Relaxed surfaces of Sc3InN2 (P63/mmc)

Miller indices refer to the conventional cell with roughly a = 3.2 Å, c = 20.0 Å. A slab's termination, or an adsorbate's site, needn't be the most stable one. Unless it was free, the lattice is the bulk crystal's, which may come from another functional.

A (1 0 -1 13) slab (16 In, 32 N and 48 Sc atoms), relaxed in r2SCAN with the first 60 atoms held:
96
Lattice="3.2363 0 0 1.6181 41.5797 0 0 0 30.4912" pbc="T T F"
N 1.618 18.014 11.823
N 3.236 23.396 11.916
Sc 1.618 41.494 11.87
N 3.236 2.196 12.141
Sc 3.236 19.477 12.545
Sc 1.618 24.762 12.463
Sc 1.618 14.191 12.627
In 1.618 29.258 12.882
Sc 3.236 34.571 12.852
N 3.236 36.757 12.948
N 3.236 15.558 13.173
Sc 3.236 39.039 13.22
N 1.618 20.94 13.266
N 3.236 41.32 13.491
Sc 1.618 1.926 13.588
In 3.236 7.24 13.558
Sc 3.236 22.307 13.813
Sc 1.618 17.021 13.895
Sc 3.236 11.735 13.977
In 3.236 26.802 14.233
Sc 1.618 32.116 14.202
N 1.618 34.301 14.299
N 1.618 13.102 14.524
N 3.236 18.484 14.617
Sc 1.618 36.583 14.57
N 1.618 38.864 14.842
In 1.618 4.784 14.908
Sc 1.618 41.05 14.939
Sc 3.236 14.565 15.246
Sc 1.618 19.851 15.164
Sc 1.618 9.279 15.327
In 1.618 24.346 15.583
Sc 3.236 29.66 15.552
N 3.236 31.845 15.649
N 3.236 10.646 15.874
Sc 3.236 34.127 15.921
N 1.618 16.028 15.967
N 3.236 36.408 16.192
In 3.236 2.328 16.258
Sc 3.236 38.594 16.289
Sc 3.236 17.395 16.514
Sc 1.618 12.109 16.596
Sc 3.236 6.823 16.678
In 3.236 21.89 16.934
Sc 1.618 27.204 16.903
N 1.618 29.389 17
N 1.618 8.19 17.225
N 3.236 13.572 17.318
Sc 1.618 31.671 17.271
N 1.618 33.953 17.543
Sc 1.618 36.138 17.64
In 3.236 41.452 17.609
Sc 3.236 9.653 17.946
Sc 1.618 14.939 17.865
Sc 1.618 4.367 18.028
In 1.618 19.434 18.284
N 3.236 26.933 18.35
N 3.236 5.734 18.575
Sc 3.236 29.215 18.622
N 1.618 11.116 18.668
Sc 1.618 2.837 7.767
Sc 3.236 21.619 8.645
Sc 3.236 0.355 8.794
N 3.236 2.617 9.019
N 1.618 22.915 9.208
Sc 1.618 19.115 9.904
Sc 3.236 24.302 9.946
Sc 3.236 39.478 10.135
N 1.618 0.13 10.284
N 3.236 20.469 10.477
N 1.618 25.842 10.6
Sc 1.618 2.302 10.666
Sc 3.236 27.142 11.142
Sc 1.618 21.912 11.232
Sc 3.236 16.643 11.272
Sc 1.618 37.025 11.496
N 1.618 39.22 11.6
N 3.236 31.48 18.866
Sc 3.236 33.677 18.998
In 1.618 39.033 18.965
Sc 1.618 7.263 19.22
Sc 3.236 12.471 19.203
In 3.236 16.961 19.667
Sc 1.618 26.836 19.836
N 3.236 8.664 19.947
N 1.618 29.009 20.237
Sc 1.618 31.233 20.327
In 3.236 36.576 20.3
Sc 1.618 9.974 20.551
In 1.618 14.461 20.977
N 3.236 26.511 21.484
In 1.618 34.183 21.622
Sc 3.236 28.781 21.716
In 3.236 12.108 22.324
Sc 1.618 26.279 22.728
In 3.236 31.814 22.881

A (20-23) slab (16 In, 32 N and 48 Sc atoms), relaxed in r2SCAN with the first 51 atoms held:
96
Lattice="3.2363 0 0 1.6181 40.9414 0 0 0 29.2373" pbc="T T F"
Sc 3.236 16.801 11.856
Sc 1.618 39.79 11.907
Sc 1.618 21.838 11.958
Sc 1.618 32.025 12.187
In 1.618 14.13 12.25
N 3.236 10.345 12.41
N 3.236 38.29 12.547
N 3.236 20.532 12.639
Sc 3.236 29.411 12.593
N 1.618 7.536 12.776
In 3.236 3.751 12.936
Sc 1.618 26.797 12.999
Sc 1.618 36.984 13.228
Sc 1.618 1.079 13.33
Sc 1.618 19.032 13.279
Sc 1.618 11.267 13.558
In 3.236 34.313 13.622
N 1.618 30.528 13.782
N 3.236 17.531 13.918
Sc 3.236 8.652 13.964
N 1.618 40.715 14.011
N 3.236 27.718 14.147
In 1.618 23.934 14.307
Sc 1.618 6.038 14.37
Sc 1.618 16.226 14.599
Sc 3.236 21.262 14.701
Sc 3.236 39.215 14.65
Sc 3.236 31.45 14.93
In 3.236 13.554 14.993
N 1.618 9.769 15.153
Sc 1.618 28.835 15.336
N 1.618 37.714 15.29
N 1.618 19.957 15.382
N 3.236 6.96 15.518
In 1.618 3.175 15.679
Sc 3.236 26.221 15.742
Sc 3.236 18.456 16.022
Sc 3.236 36.409 15.971
Sc 3.236 0.504 16.073
Sc 3.236 10.691 16.301
In 1.618 33.737 16.365
N 3.236 29.952 16.525
Sc 1.618 8.077 16.707
N 1.618 16.956 16.661
N 3.236 40.14 16.753
N 1.618 27.143 16.89
Sc 3.236 5.463 17.113
In 3.236 23.358 17.05
Sc 3.236 15.65 17.342
Sc 1.618 20.687 17.444
Sc 1.618 38.639 17.393
In 3.236 4.944 7.433
Sc 1.618 28.016 7.692
Sc 1.618 2.237 7.911
N 3.236 0.992 8.573
In 1.618 25.008 8.617
N 3.236 28.849 8.677
Sc 1.618 7.233 8.962
Sc 3.236 22.358 9.267
Sc 3.236 40.421 9.295
N 1.618 21.117 9.924
N 1.618 38.959 9.851
Sc 1.618 29.953 10.012
In 1.618 4.371 10.12
N 3.236 8.094 10.069
Sc 3.236 27.301 10.265
Sc 3.236 37.637 10.437
Sc 3.236 1.728 10.613
Sc 3.236 19.584 10.667
In 1.618 34.939 10.882
N 3.236 30.987 11.105
N 1.618 18.147 11.24
N 1.618 0.368 11.259
Sc 1.618 9.228 11.344
N 1.618 28.285 11.396
In 3.236 24.507 11.485
Sc 3.236 6.588 11.623
Sc 1.618 30.925 17.657
In 1.618 12.977 17.817
N 3.236 9.186 17.899
Sc 3.236 28.249 17.928
N 3.236 37.119 18.042
N 3.236 19.341 18.061
N 1.618 6.434 18.208
Sc 1.618 17.904 18.634
Sc 1.618 35.832 18.658
Sc 1.618 10.175 19.032
N 1.618 29.372 19.249
Sc 3.236 7.534 19.291
In 3.236 33.207 19.284
N 3.236 16.369 19.376
Sc 1.618 15.128 20.033
Sc 3.236 30.21 20.227
N 1.618 8.613 20.62
In 3.236 12.474 20.676
Sc 3.236 9.456 21.601

A (10-15) slab (10 In, 20 N and 30 Sc atoms), relaxed in r2SCAN with the first 22 atoms held:
60
Lattice="3.2363 0 0 1.6181 24.4489 0 0 0 25.8089" pbc="T T F"
Sc 3.236 0.826 10.816
In 1.618 22.128 10.895
Sc 1.618 3.389 11.469
In 3.236 9.1 12.043
Sc 3.236 5.953 12.122
N 1.618 1.222 12.234
Sc 1.618 17.91 12.505
N 3.236 13.179 12.616
Sc 1.618 14.81 12.617
N 3.236 16.442 12.618
Sc 1.618 11.711 12.73
N 3.236 3.95 13.001
Sc 3.236 23.668 13.113
In 3.236 20.521 13.192
Sc 3.236 1.783 13.766
In 1.618 7.493 14.34
Sc 1.618 4.346 14.419
N 1.618 24.065 14.53
Sc 3.236 16.303 14.802
N 1.618 11.573 14.913
Sc 3.236 13.204 14.914
N 1.618 14.835 14.915
In 3.236 12.262 7.391
Sc 3.236 9.01 7.602
N 1.618 4.267 7.978
Sc 1.618 21.035 7.962
Sc 1.618 14.985 8.125
N 3.236 16.42 8.11
N 3.236 19.637 8.092
Sc 1.618 17.979 8.171
In 3.236 23.648 8.504
Sc 1.618 2.464 8.564
N 3.236 7.346 8.627
Sc 3.236 5.073 8.886
In 1.618 10.743 9.674
Sc 1.618 7.558 9.869
N 3.236 2.765 9.982
N 1.618 14.782 10.301
N 1.618 18.041 10.33
Sc 3.236 19.535 10.263
Sc 3.236 13.317 10.419
Sc 3.236 16.395 10.357
N 1.618 5.595 10.806
Sc 3.236 10.078 14.974
N 1.618 2.365 15.322
Sc 1.618 22.051 15.441
In 1.618 18.93 15.615
Sc 1.618 0.212 16.02
Sc 3.236 2.666 16.713
In 3.236 5.911 16.769
N 3.236 22.55 16.87
Sc 1.618 11.625 17.077
N 3.236 13.192 17.135
Sc 1.618 14.636 17.109
N 3.236 9.964 17.151
Sc 1.618 8.562 17.273
N 3.236 0.726 17.38
In 3.236 17.344 17.834
Sc 3.236 20.597 17.81
Sc 1.618 23.337 18.213

A (1 0 -1 13) slab (16 In, 32 N and 48 Sc atoms), relaxed in r2SCAN with the first 54 atoms held:
96
Lattice="3.2363 0 0 1.6181 41.5797 0 0 0 29.3658" pbc="T T F"
Sc 3.236 19.836 11.726
In 1.618 14.522 11.757
N 3.236 22.022 11.823
N 3.236 0.823 12.048
N 1.618 6.204 12.141
Sc 3.236 24.303 12.095
N 3.236 26.585 12.366
In 1.618 34.084 12.432
Sc 3.236 28.77 12.463
Sc 3.236 7.571 12.688
Sc 1.618 2.285 12.77
Sc 1.618 38.579 12.852
In 3.236 12.066 13.107
Sc 1.618 17.38 13.077
N 1.618 19.566 13.173
Sc 1.618 21.847 13.445
N 3.236 39.946 13.399
N 3.236 3.748 13.491
N 1.618 24.129 13.717
Sc 1.618 26.314 13.813
In 3.236 31.628 13.783
Sc 1.618 5.115 14.038
Sc 1.618 41.409 14.12
Sc 3.236 36.124 14.202
Sc 3.236 14.924 14.427
In 1.618 9.611 14.458
N 3.236 17.11 14.524
N 1.618 37.49 14.749
N 1.618 1.293 14.842
Sc 3.236 19.392 14.795
N 3.236 21.673 15.067
In 1.618 29.172 15.133
Sc 3.236 23.859 15.164
Sc 3.236 2.659 15.389
Sc 3.236 38.953 15.471
Sc 1.618 33.668 15.552
In 3.236 7.155 15.808
Sc 1.618 12.469 15.778
N 1.618 14.654 15.874
Sc 1.618 16.936 16.146
N 3.236 35.035 16.099
N 1.618 40.416 16.192
N 1.618 19.217 16.417
Sc 1.618 21.403 16.514
In 3.236 26.717 16.483
Sc 1.618 0.204 16.739
Sc 1.618 36.498 16.821
Sc 3.236 31.212 16.903
Sc 3.236 10.013 17.128
In 1.618 4.699 17.159
N 3.236 12.198 17.225
N 1.618 32.579 17.45
Sc 3.236 14.48 17.496
N 3.236 37.96 17.543
Sc 3.236 6.904 7.529
N 1.618 8.199 8.11
Sc 1.618 4.39 8.768
Sc 3.236 9.581 8.862
Sc 3.236 24.556 9.115
N 3.236 5.744 9.357
N 1.618 11.114 9.525
Sc 3.236 12.419 10.033
Sc 3.236 1.909 10.14
Sc 1.618 7.18 10.116
Sc 1.618 22.213 10.365
N 1.618 24.437 10.44
N 1.618 3.284 10.695
N 3.236 8.67 10.811
Sc 1.618 26.846 10.818
N 1.618 28.702 11.31
Sc 3.236 4.732 11.411
Sc 1.618 10.032 11.411
Sc 3.236 41.035 11.489
N 3.236 16.774 17.729
In 1.618 24.306 17.843
Sc 3.236 18.962 17.86
Sc 3.236 34.107 18.095
Sc 1.618 39.318 18.078
In 3.236 2.187 18.548
N 1.618 9.848 18.598
Sc 1.618 7.413 18.705
Sc 1.618 12.089 18.839
N 1.618 35.509 18.822
N 1.618 14.361 19.12
Sc 1.618 16.549 19.178
In 3.236 21.871 19.169
Sc 3.236 36.819 19.425
N 3.236 7.669 19.807
In 3.236 41.304 19.861
Sc 3.236 9.578 20.111
N 3.236 11.959 20.542
In 1.618 19.501 20.484
Sc 3.236 14.192 20.57
In 1.618 38.951 21.202
Sc 1.618 11.845 21.847
In 3.236 17.152 21.75

A (10-17) slab (12 In, 24 N and 36 Sc atoms), relaxed in r2SCAN with the first 26 atoms held:
72
Lattice="3.2363 0 0 1.6181 28.0405 0 0 0 26.5154" pbc="T T F"
Sc 3.236 3.235 11.056
N 3.236 0.972 11.455
In 1.618 23.775 11.556
Sc 1.618 13.199 11.66
N 3.236 14.666 11.789
Sc 1.618 26.893 11.994
Sc 1.618 5.657 12.12
Sc 1.618 16.275 12.057
N 3.236 17.884 12.325
Sc 1.618 19.351 12.454
In 1.618 8.775 12.557
N 1.618 3.537 12.659
Sc 1.618 1.274 13.058
N 3.236 27.052 13.457
In 3.236 21.814 13.559
Sc 3.236 11.238 13.662
N 1.618 12.705 13.791
Sc 3.236 24.932 13.996
Sc 3.236 3.696 14.122
Sc 3.236 14.314 14.059
N 1.618 15.923 14.327
Sc 3.236 17.39 14.456
In 3.236 6.814 14.56
N 3.236 1.576 14.661
Sc 1.618 27.354 15.06
N 1.618 25.091 15.46
In 1.618 27.671 7.526
Sc 1.618 17.195 7.707
N 3.236 4.675 7.767
N 3.236 18.592 7.87
Sc 3.236 2.8 8.037
Sc 1.618 9.421 8.159
Sc 1.618 20.144 8.198
In 1.618 12.705 8.433
N 3.236 21.8 8.374
Sc 1.618 23.188 8.48
Sc 1.618 5.323 8.791
N 1.618 7.608 8.901
N 1.618 2.844 9.482
In 3.236 25.705 9.451
Sc 3.236 15.159 9.646
N 1.618 16.63 9.781
Sc 1.618 0.774 9.998
Sc 3.236 18.224 10.095
Sc 3.236 7.614 10.161
N 1.618 19.844 10.331
In 3.236 10.781 10.498
Sc 3.236 21.327 10.506
N 3.236 5.518 10.764
Sc 1.618 9.267 15.611
In 1.618 19.85 15.671
N 3.236 10.749 15.792
Sc 1.618 12.367 16.023
Sc 1.618 22.943 16.023
Sc 1.618 1.739 16.149
N 3.236 13.959 16.336
Sc 1.618 15.43 16.47
In 1.618 4.835 16.747
N 3.236 27.652 16.706
Sc 3.236 25.418 17.025
N 3.236 23.192 17.513
Sc 3.236 7.4 17.64
N 1.618 8.791 17.744
In 3.236 17.877 17.674
Sc 3.236 10.447 17.923
Sc 3.236 21.108 18.125
Sc 1.618 27.706 18.13
N 1.618 11.999 18.249
Sc 3.236 13.396 18.411
N 1.618 25.685 18.448
In 3.236 2.744 18.634
Sc 1.618 23.739 18.971

A (10-13) slab (8 In, 16 N and 24 Sc atoms), relaxed in r2SCAN with the first 21 atoms held:
48
Lattice="3.2363 0 0 1.6181 21.7272 0 0 0 28.0143" pbc="T T F"
N 1.618 16.879 11.767
In 1.618 12.77 12.069
Sc 3.236 15.468 12.188
Sc 1.618 4.424 12.619
Sc 3.236 7.068 12.715
Sc 1.618 9.711 12.811
Sc 1.618 20.394 13.242
In 1.618 1.365 13.361
N 3.236 18.983 13.663
N 3.236 5.111 13.92
Sc 1.618 17.389 14.007
N 1.618 7.939 14.094
N 3.236 15.794 14.351
In 3.236 11.686 14.653
Sc 1.618 14.384 14.772
Sc 3.236 3.339 15.203
Sc 1.618 5.983 15.299
Sc 3.236 8.627 15.396
Sc 3.236 19.31 15.826
In 3.236 0.28 15.945
N 1.618 17.899 16.248
Sc 1.618 6.639 7.643
In 1.618 3.517 7.976
Sc 3.236 0.799 8.13
N 3.236 21.191 8.548
N 3.236 7.27 8.764
Sc 1.618 19.549 8.983
N 3.236 18.022 9.255
In 3.236 13.825 9.517
Sc 1.618 16.608 9.592
Sc 3.236 5.448 10.033
Sc 1.618 8.102 10.282
In 3.236 2.483 10.705
Sc 3.236 21.517 10.691
N 1.618 20.073 11.076
N 1.618 6.195 11.329
Sc 3.236 18.472 11.459
N 3.236 8.904 11.555
N 1.618 4.139 16.428
Sc 3.236 16.365 16.484
N 3.236 6.852 16.698
N 1.618 14.724 16.901
In 1.618 10.675 17.316
Sc 3.236 13.373 17.285
Sc 3.236 4.922 17.711
Sc 1.618 7.584 18.002
N 1.618 5.64 19.215
Sc 3.236 6.211 20.351

A (10-19) slab (12 In, 24 N and 36 Sc atoms), relaxed in r2SCAN with the first 29 atoms held:
72
Lattice="3.2363 0 0 1.6181 32.2123 0 0 0 25.2632" pbc="T T F"
N 3.236 4.136 10.821
Sc 1.618 22.047 10.841
Sc 3.236 1.841 10.936
Sc 3.236 13.847 11.032
N 1.618 31.758 11.051
N 1.618 15.286 11.342
Sc 1.618 29.587 11.322
In 3.236 9.345 11.372
Sc 3.236 16.85 11.808
In 3.236 24.354 12.244
Sc 1.618 4.112 12.293
N 1.618 18.413 12.274
N 1.618 1.941 12.564
Sc 3.236 19.852 12.584
Sc 3.236 31.858 12.679
Sc 1.618 11.652 12.775
N 3.236 29.564 12.794
In 1.618 7.151 13.115
N 3.236 13.092 13.085
Sc 3.236 27.393 13.065
Sc 1.618 14.655 13.551
Sc 3.236 1.917 14.036
N 3.236 16.218 14.017
In 1.618 22.159 13.987
Sc 1.618 17.657 14.327
N 1.618 31.959 14.308
Sc 1.618 29.664 14.422
Sc 3.236 9.458 14.518
N 1.618 27.369 14.537
Sc 3.236 5.947 7.531
Sc 3.236 18.267 7.606
Sc 3.236 1.929 7.841
N 3.236 3.929 7.786
In 3.236 13.83 7.796
N 1.618 19.638 7.924
Sc 3.236 21.139 8.422
Sc 1.618 8.419 8.733
N 1.618 22.765 8.795
In 3.236 28.829 8.755
N 1.618 6.277 9.045
Sc 3.236 24.132 9.082
N 1.618 1.728 9.245
Sc 1.618 4.031 9.244
Sc 1.618 16.028 9.282
In 1.618 11.555 9.537
N 3.236 17.481 9.601
Sc 3.236 31.783 9.597
Sc 1.618 19.015 10.098
In 1.618 26.524 10.327
N 3.236 20.594 10.514
Sc 3.236 6.343 10.552
N 1.618 10.907 14.84
Sc 1.618 25.206 14.774
In 3.236 4.991 15.002
Sc 3.236 12.487 15.26
Sc 3.236 31.984 15.726
N 1.618 14.021 15.758
In 3.236 19.957 15.834
N 3.236 25.062 16.029
Sc 3.236 15.473 16.078
N 3.236 29.914 16.088
Sc 1.618 7.366 16.273
Sc 3.236 27.281 16.425
Sc 3.236 23.165 16.528
In 1.618 2.7 16.595
N 3.236 8.732 16.557
Sc 1.618 10.36 16.933
N 3.236 11.86 17.432
N 1.618 27.829 17.537
Sc 1.618 29.697 17.495
In 1.618 17.669 17.572
Sc 1.618 13.231 17.753
